Relaxed structures from a DFT study of Mg on Ga's site at the Ga core of the Lomer edge dislocation in GaAs (F-43m)

They can include metastable forms and reference structures, such as a clean host or a free molecule. Learned potentials proposed many of the starting structures, and made any amorphous part.

The defect in the dipole's cell (As280Ga279Mg, net moment 1 μB), relaxed in r2SCAN:
560
Lattice="19.9079 -20.1493 -2.0116 19.9108 20.1493 1.9971 0 0 16.0337" pbc="T T T"
Ga 19.952 -18.005 -0.007
As 22.044 -16.564 -0.008
As 18.075 -16.515 -0.008
Ga 24.428 -12.277 -0.009
Ga 20.436 -12.247 -0.007
Ga 16.542 -12.144 -0.007
Ga 12.63 -11.98 -0.004
As 26.508 -10.878 -0.009
As 18.527 -10.752 -0.006
As 22.448 -10.808 -0.009
As 10.615 -10.676 -0.003
As 14.636 -10.68 -0.007
Ga 8.653 -6.696 0.032
Ga 12.58 -6.701 0.032
Ga 16.477 -6.556 -0.009
Ga 20.356 -6.473 -0.008
Ga 24.37 -6.465 -0.009
Ga 28.466 -6.374 -0.01
Ga 32.585 -6.375 -0.011
As 6.759 -5.221 -0.003
As 14.474 -5.224 -0.003
As 18.34 -5.036 -0.006
As 22.307 -5.026 -0.008
As 26.351 -4.974 -0.009
As 34.699 -4.974 -0.011
As 30.525 -4.853 -0.01
Ga 9.402 -1.193 0.048
Ga 5.561 -0.817 0.003
Ga 15.668 -0.816 -0.001
Ga 1.547 -0.742 0.001
Ga 19.684 -0.742 -0.005
Ga 23.723 -0.699 -0.008
Ga 37.328 -0.699 -0.013
Ga 27.816 -0.622 -0.009
Ga 33.235 -0.622 -0.011
As 10.619 -5.391 0.099
Ga 11.825 -1.19 0.052
As 19.558 -19.406 1.997
Ga 18.291 -15.098 1.996
Ga 22.256 -15.139 1.996
As 20.326 -13.672 1.996
As 24.341 -13.728 1.997
As 16.477 -13.523 1.997
Ga 14.637 -9.355 2.011
Ga 18.523 -9.356 1.997
Ga 22.449 -9.362 1.995
Ga 26.497 -9.387 1.994
Ga 30.525 -9.395 1.994
Ga 10.616 -9.345 2.009
As 8.596 -8.047 2.021
As 12.637 -8.05 2.021
As 16.57 -7.93 1.997
As 20.464 -7.896 1.997
As 24.459 -7.925 1.995
As 28.51 -7.871 1.994
Ga 10.616 -4.042 2.047
Ga 6.853 -3.86 2.002
Ga 14.38 -3.859 2
Ga 18.153 -3.623 1.998
Ga 22.124 -3.595 1.997
Ga 26.217 -3.519 1.995
Ga 34.834 -3.519 1.993
Ga 30.526 -3.359 1.994
As 8.799 -2.51 2.018
As 12.433 -2.51 2.02
As 5.127 -2.211 2.005
As 16.105 -2.21 2
As 20.042 -2.148 1.998
As 24.053 -2.118 1.996
As 36.997 -2.119 1.991
As 28.221 -2.025 1.995
As 32.83 -2.025 1.993
Ga 8.179 1.934 2.015
Ga 13.052 1.935 2.014
Ga 4.055 2.1 2.005
Ga 17.177 2.101 1.999
Ga 21.189 2.144 1.997
Ga 25.128 2.203 1.996
Ga 35.924 2.203 1.991
Ga 28.793 2.678 1.994
Ga 32.259 2.678 1.993
As 10.615 3.122 2.006
As 6.234 3.483 2.007
As 14.998 3.483 2.005
As 19.096 3.585 1.998
As 23.066 3.633 1.997
As 26.769 3.928 1.995
As 34.282 3.928 1.992
As 30.526 4.274 1.994
Ga 8.599 7.726 2.002
Ga 12.635 7.726 2.001
Ga 16.714 7.872 1.999
Ga 20.707 7.902 1.998
Ga 24.6 8.006 1.994
Ga 28.512 8.168 1.995
As 10.617 9.25 2.001
As 14.633 9.271 2
As 18.694 9.34 1.999
As 22.616 9.397 1.996
As 26.506 9.469 1.993
Ga 24.667 13.594 1.992
Ga 16.773 13.684 1.999
Ga 20.787 13.676 1.997
As 18.835 15.124 1.998
As 22.803 15.114 1.997
Ga 19.952 -18.005 4.001
As 22.043 -16.562 4.001
As 18.075 -16.516 4
Ga 24.427 -12.273 4
Ga 16.552 -12.155 4.007
Ga 20.437 -12.247 4.001
Ga 12.632 -11.988 4.007
As 26.508 -10.876 3.999
As 18.529 -10.753 4.002
As 22.448 -10.806 4
As 10.615 -10.688 4.011
As 14.646 -10.697 4.012
Ga 8.633 -6.684 4.009
Ga 12.598 -6.684 4.007
Ga 16.491 -6.564 4.003
Ga 20.362 -6.473 4.001
Ga 24.373 -6.465 4
Ga 28.467 -6.374 3.999
Ga 32.584 -6.374 3.998
As 10.615 -5.372 4.034
As 6.734 -5.223 4.006
As 14.498 -5.223 4.004
As 18.348 -5.036 4.002
As 22.313 -5.026 4.001
As 26.353 -4.973 3.999
As 34.697 -4.974 3.997
As 30.525 -4.852 3.998
Ga 9.399 -1.223 4.013
Ga 11.832 -1.223 4.014
Ga 5.556 -0.818 4.009
Ga 15.674 -0.817 4.005
Ga 1.545 -0.743 4.009
Ga 19.687 -0.742 4.002
Ga 23.724 -0.7 4
Ga 37.327 -0.7 3.995
Ga 27.817 -0.622 3.999
Ga 33.235 -0.622 3.997
As 7.748 0.542 4.01
As 13.482 0.542 4.008
As 3.679 0.698 4.009
As 17.552 0.698 4.003
As 21.582 0.743 4.001
As 25.62 0.814 4
As 35.432 0.815 3.995
As 29.282 1.34 3.998
As 31.77 1.34 3.997
Ga 10.616 4.647 4.008
Ga 6.398 4.924 4.01
Ga 14.835 4.924 4.008
Ga 18.885 5.011 4.002
Ga 22.851 5.051 4
Ga 26.68 5.302 3.999
Ga 34.373 5.302 3.997
Ga 30.526 5.574 3.998
As 8.579 6.224 4.007
As 12.653 6.224 4.006
As 16.8 6.421 4.005
As 20.815 6.477 4.001
As 24.665 6.627 3.998
As 28.516 6.832 3.998
As 32.536 6.833 3.997
Ga 14.646 10.762 4.004
Ga 18.694 10.787 4.002
Ga 22.62 10.794 3.999
Ga 26.507 10.796 4.01
As 16.684 12.224 4.004
As 24.573 12.22 3.997
As 12.632 12.279 4.005
As 20.678 12.253 4.002
Ga 22.99 16.526 4.002
Ga 19.019 16.554 4.003
As 21.1 18.001 4.002
As 19.557 -19.405 6.006
Ga 18.297 -15.105 6.007
Ga 22.257 -15.138 6.006
As 20.327 -13.671 6.006
As 24.341 -13.727 6.003
As 16.482 -13.533 6.008
Ga 18.526 -9.36 6.007
Ga 22.45 -9.362 6.005
Ga 26.498 -9.388 6.004
Ga 30.525 -9.395 6.003
Ga 10.616 -9.338 6.01
Ga 14.629 -9.342 6.008
As 8.603 -8.027 6.011
As 12.628 -8.027 6.009
As 16.574 -7.933 6.008
As 20.465 -7.897 6.006
As 24.46 -7.925 6.004
As 28.51 -7.871 6.003
Ga 10.615 -4.027 6.01
Ga 6.85 -3.861 6.011
Ga 14.382 -3.861 6.009
Ga 18.155 -3.624 6.006
Ga 22.126 -3.595 6.005
Ga 26.218 -3.518 6.004
Ga 34.833 -3.519 6.002
Ga 30.526 -3.359 6.003
As 8.793 -2.506 6.009
As 12.438 -2.507 6.01
As 5.125 -2.212 6.012
As 16.106 -2.211 6.007
As 20.044 -2.147 6.006
As 24.055 -2.118 6.005
As 36.996 -2.118 6
As 28.221 -2.024 6.004
As 32.83 -2.024 6.002
Ga 8.181 1.923 6.011
Ga 13.049 1.924 6.009
Ga 4.055 2.103 6.013
Ga 17.178 2.104 6.007
Ga 21.189 2.144 6.005
Ga 25.127 2.202 6.005
Ga 35.925 2.202 5.999
Ga 28.792 2.677 6.002
Ga 32.26 2.677 6.001
As 10.615 3.119 6.01
As 6.238 3.479 6.011
As 14.994 3.478 6.009
As 19.097 3.587 6.007
As 23.066 3.633 6.004
As 26.769 3.927 6.002
As 34.283 3.927 6
As 30.526 4.273 6.001
Ga 8.599 7.729 6.01
Ga 12.635 7.729 6.009
Ga 16.715 7.875 6.008
Ga 20.705 7.901 6.006
Ga 24.591 7.995 6.008
Ga 28.51 8.161 6.006
As 10.617 9.251 6.01
As 14.633 9.273 6.009
As 18.694 9.342 6.008
As 22.613 9.396 6.004
As 26.497 9.453 6.011
Ga 24.652 13.585 6.004
Ga 16.77 13.683 6.008
Ga 20.781 13.675 6.007
As 18.829 15.123 6.007
As 22.793 15.112 6.006
Ga 19.953 -18.006 8.012
As 22.044 -16.564 8.01
As 18.075 -16.516 8.013
Ga 24.429 -12.277 8.009
Ga 16.551 -12.154 8.009
Ga 20.438 -12.247 8.011
Ga 12.632 -11.988 8.011
As 26.509 -10.878 8.008
As 18.529 -10.753 8.013
As 22.45 -10.808 8.009
As 10.615 -10.687 8.009
As 14.645 -10.697 8.005
Ga 8.633 -6.684 8.013
Ga 12.598 -6.684 8.01
Ga 16.491 -6.564 8.012
Ga 20.361 -6.473 8.01
Ga 24.373 -6.465 8.008
Ga 28.467 -6.374 8.007
Ga 32.584 -6.374 8.007
As 10.615 -5.372 7.985
As 6.733 -5.223 8.015
As 14.497 -5.223 8.013
As 18.348 -5.036 8.011
As 22.312 -5.026 8.01
As 26.353 -4.973 8.008
As 34.697 -4.974 8.006
As 30.525 -4.852 8.007
Ga 9.398 -1.223 8.006
Ga 11.832 -1.223 8.005
Ga 5.556 -0.818 8.015
Ga 15.674 -0.817 8.01
Ga 1.544 -0.742 8.017
Ga 19.688 -0.742 8.01
Ga 23.724 -0.699 8.009
Ga 37.327 -0.699 8.004
Ga 27.817 -0.622 8.008
Ga 33.235 -0.622 8.006
As 7.748 0.542 8.012
As 13.482 0.542 8.009
As 3.679 0.698 8.016
As 17.552 0.698 8.01
As 21.583 0.745 8.01
As 25.62 0.814 8.01
As 35.432 0.815 8.004
As 29.282 1.341 8.007
As 31.77 1.341 8.006
Ga 10.616 4.647 8.012
Ga 6.398 4.925 8.012
Ga 14.834 4.924 8.009
Ga 18.884 5.011 8.012
Ga 22.845 5.044 8.01
Ga 26.677 5.297 8.008
Ga 34.375 5.297 8.006
Ga 30.526 5.57 8.007
As 8.58 6.224 8.013
As 12.653 6.224 8.012
As 16.799 6.421 8.011
As 20.814 6.477 8.011
As 24.659 6.617 8.009
As 28.514 6.825 8.008
As 32.538 6.825 8.006
Ga 14.645 10.761 8.013
Ga 18.693 10.786 8.013
Ga 22.616 10.789 8.01
Ga 26.513 10.807 8.009
As 16.682 12.223 8.013
As 24.568 12.216 8.009
As 12.632 12.279 8.014
As 20.676 12.252 8.011
Ga 22.987 16.525 8.01
Ga 19.017 16.554 8.012
As 21.098 18.002 8.01
As 19.559 -19.407 10.016
Ga 18.292 -15.098 10.016
Ga 22.257 -15.139 10.014
As 20.327 -13.671 10.015
As 24.344 -13.731 10.013
As 16.477 -13.522 10.018
Ga 14.636 -9.354 10.006
Ga 18.523 -9.356 10.017
Ga 22.449 -9.362 10.014
Ga 26.497 -9.388 10.013
Ga 30.525 -9.396 10.011
Ga 10.615 -9.344 10.011
As 8.595 -8.048 10
As 12.636 -8.049 9.997
As 16.569 -7.93 10.019
As 20.464 -7.896 10.015
As 24.459 -7.925 10.013
As 28.51 -7.871 10.012
Ga 10.615 -4.042 9.972
Ga 6.852 -3.859 10.019
Ga 14.379 -3.859 10.017
Ga 18.152 -3.623 10.014
Ga 22.124 -3.595 10.013
Ga 26.217 -3.518 10.012
Ga 34.834 -3.519 10.01
Ga 30.526 -3.359 10.011
As 8.799 -2.51 10
As 12.432 -2.51 10
As 5.126 -2.21 10.02
As 16.104 -2.21 10.014
As 20.042 -2.147 10.015
As 24.053 -2.118 10.014
As 36.997 -2.118 10.009
As 28.221 -2.024 10.012
As 32.83 -2.024 10.01
Ga 8.178 1.935 10.006
Ga 13.051 1.935 10.004
Ga 4.055 2.101 10.021
Ga 17.177 2.101 10.015
Ga 21.188 2.143 10.016
Ga 25.127 2.201 10.015
Ga 35.925 2.202 10.009
Ga 28.792 2.677 10.013
Ga 32.26 2.677 10.011
As 10.615 3.122 10.014
As 6.234 3.484 10.014
As 14.997 3.482 10.013
As 19.096 3.585 10.017
As 23.065 3.632 10.017
As 26.768 3.927 10.014
As 34.283 3.927 10.012
As 30.526 4.273 10.013
Ga 8.599 7.727 10.019
Ga 12.634 7.726 10.018
Ga 16.713 7.872 10.017
Ga 20.705 7.902 10.016
Ga 24.59 7.995 10.01
Ga 28.509 8.161 10.01
As 10.617 9.25 10.018
As 14.632 9.271 10.018
As 18.692 9.34 10.017
As 22.613 9.397 10.015
As 26.496 9.453 10.006
Ga 24.651 13.586 10.014
Ga 16.77 13.683 10.017
Ga 20.78 13.676 10.015
As 18.829 15.123 10.016
As 22.793 15.113 10.015
As 10.617 -5.39 11.922
Ga 19.952 -18.005 12.019
As 22.044 -16.563 12.018
As 18.075 -16.515 12.019
Ga 24.428 -12.277 12.017
Ga 20.436 -12.247 12.019
Ga 16.542 -12.144 12.023
Ga 12.63 -11.981 12.021
As 26.508 -10.878 12.016
As 18.527 -10.752 12.02
As 22.448 -10.808 12.017
As 10.615 -10.676 12.023
As 14.636 -10.68 12.023
Ga 8.652 -6.697 11.989
Ga 12.578 -6.699 11.985
Ga 16.477 -6.556 12.024
Ga 20.355 -6.473 12.019
Ga 24.37 -6.465 12.017
Ga 28.466 -6.374 12.016
Ga 32.585 -6.375 12.015
As 6.758 -5.221 12.024
As 14.473 -5.224 12.02
As 18.339 -5.035 12.019
As 22.307 -5.025 12.018
As 26.351 -4.973 12.016
As 34.699 -4.974 12.014
As 30.525 -4.853 12.015
Ga 9.4 -1.191 11.971
Ga 11.823 -1.191 11.967
Ga 5.561 -0.816 12.021
Ga 15.668 -0.817 12.016
Ga 1.547 -0.742 12.026
Ga 19.684 -0.742 12.018
Ga 23.722 -0.7 12.018
Ga 37.328 -0.7 12.013
Ga 27.816 -0.623 12.017
Ga 33.235 -0.622 12.015
As 7.736 0.559 12.007
As 13.492 0.557 12.005
As 3.68 0.696 12.027
As 17.549 0.695 12.021
As 21.58 0.742 12.02
As 25.619 0.813 12.019
As 35.432 0.814 12.013
As 29.282 1.339 12.017
As 31.77 1.34 12.016
Ga 10.616 4.642 12.022
Ga 6.401 4.918 12.024
Ga 14.831 4.918 12.021
Ga 18.884 5.011 12.02
Ga 22.85 5.051 12.02
Ga 26.679 5.302 12.017
Ga 34.373 5.302 12.015
Ga 30.526 5.574 12.016
As 8.58 6.221 12.023
As 12.652 6.221 12.022
As 16.796 6.417 12.021
As 20.815 6.477 12.02
As 24.665 6.627 12.019
As 28.516 6.832 12.017
As 32.536 6.833 12.015
Ga 14.645 10.761 12.022
Ga 18.693 10.786 12.021
Ga 22.619 10.794 12.02
Ga 26.506 10.795 12.007
As 16.683 12.223 12.022
As 24.573 12.22 12.021
As 12.632 12.278 12.022
As 20.677 12.252 12.02
Ga 22.989 16.526 12.019
Ga 19.019 16.555 12.02
As 21.1 18.002 12.019
As 19.559 -19.407 14.022
Ga 18.292 -15.098 14.023
Ga 22.257 -15.139 14.022
As 20.326 -13.671 14.022
As 24.344 -13.731 14.021
As 16.476 -13.523 14.025
Ga 18.52 -9.357 14.024
Ga 22.447 -9.362 14.021
Ga 26.497 -9.388 14.02
Ga 30.525 -9.396 14.019
Ga 10.616 -9.33 14.026
Ga 14.612 -9.327 14.025
As 8.617 -8.001 14.027
As 12.615 -8.002 14.026
As 16.566 -7.93 14.024
As 20.461 -7.897 14.022
As 24.458 -7.926 14.021
As 28.51 -7.871 14.02
Mg 10.62 -4.111 14.027
Ga 6.939 -3.858 14.027
Ga 14.291 -3.865 14.025
Ga 18.123 -3.626 14.023
Ga 22.11 -3.595 14.022
Ga 26.212 -3.519 14.02
Ga 34.838 -3.519 14.018
Ga 30.526 -3.361 14.019
As 8.802 -2.367 14.026
As 12.44 -2.356 14.027
As 5.176 -2.219 14.029
As 16.051 -2.218 14.024
As 20.019 -2.149 14.023
As 24.044 -2.119 14.022
As 37.005 -2.12 14.017
As 28.218 -2.025 14.021
As 32.832 -2.025 14.019
Ga 8.184 1.915 14.028
Ga 13.046 1.915 14.025
Ga 4.056 2.102 14.03
Ga 17.176 2.102 14.024
Ga 21.188 2.145 14.023
Ga 25.128 2.203 14.023
Ga 35.925 2.204 14.017
Ga 28.793 2.678 14.02
Ga 32.259 2.678 14.019
As 10.615 3.114 14.027
As 6.241 3.474 14.028
As 14.991 3.473 14.025
As 19.096 3.586 14.024
As 23.066 3.634 14.023
As 26.769 3.928 14.021
As 34.282 3.929 14.019
As 30.526 4.274 14.02
Ga 8.599 7.726 14.027
Ga 12.635 7.725 14.026
Ga 16.714 7.871 14.025
Ga 20.707 7.902 14.024
Ga 24.6 8.006 14.024
Ga 28.512 8.169 14.02
As 10.617 9.249 14.027
As 14.633 9.271 14.026
As 18.693 9.34 14.025
As 22.615 9.397 14.023
As 26.506 9.469 14.024
Ga 24.666 13.595 14.026
Ga 16.772 13.684 14.026
Ga 20.786 13.676 14.024
As 18.834 15.124 14.024
As 22.801 15.114 14.023
As 7.737 0.557 16.048
As 13.493 0.559 16.046
As 3.68 0.695 16.032
As 17.55 0.695 16.026
As 21.581 0.743 16.026
As 25.62 0.814 16.026
As 35.432 0.814 16.02
As 29.282 1.34 16.024
As 31.77 1.341 16.023
Ga 10.616 4.642 16.031
Ga 6.401 4.918 16.032
Ga 14.831 4.918 16.029
Ga 18.885 5.011 16.028
Ga 22.85 5.051 16.027
Ga 26.681 5.303 16.025
Ga 34.372 5.303 16.022
Ga 30.526 5.575 16.024
As 8.581 6.221 16.031
As 12.652 6.221 16.03
As 16.797 6.417 16.029
As 20.815 6.477 16.028
As 24.665 6.626 16.025
As 28.516 6.834 16.024
As 32.536 6.834 16.023
Ga 14.646 10.761 16.03
Ga 18.695 10.786 16.029
Ga 22.622 10.793 16.026
Ga 26.531 10.823 16.025
As 16.684 12.223 16.029
As 24.576 12.22 16.025
As 12.633 12.278 16.03
As 20.68 12.252 16.027
Ga 23.018 16.524 16.027
Ga 19.031 16.555 16.028
As 21.121 18 16.027
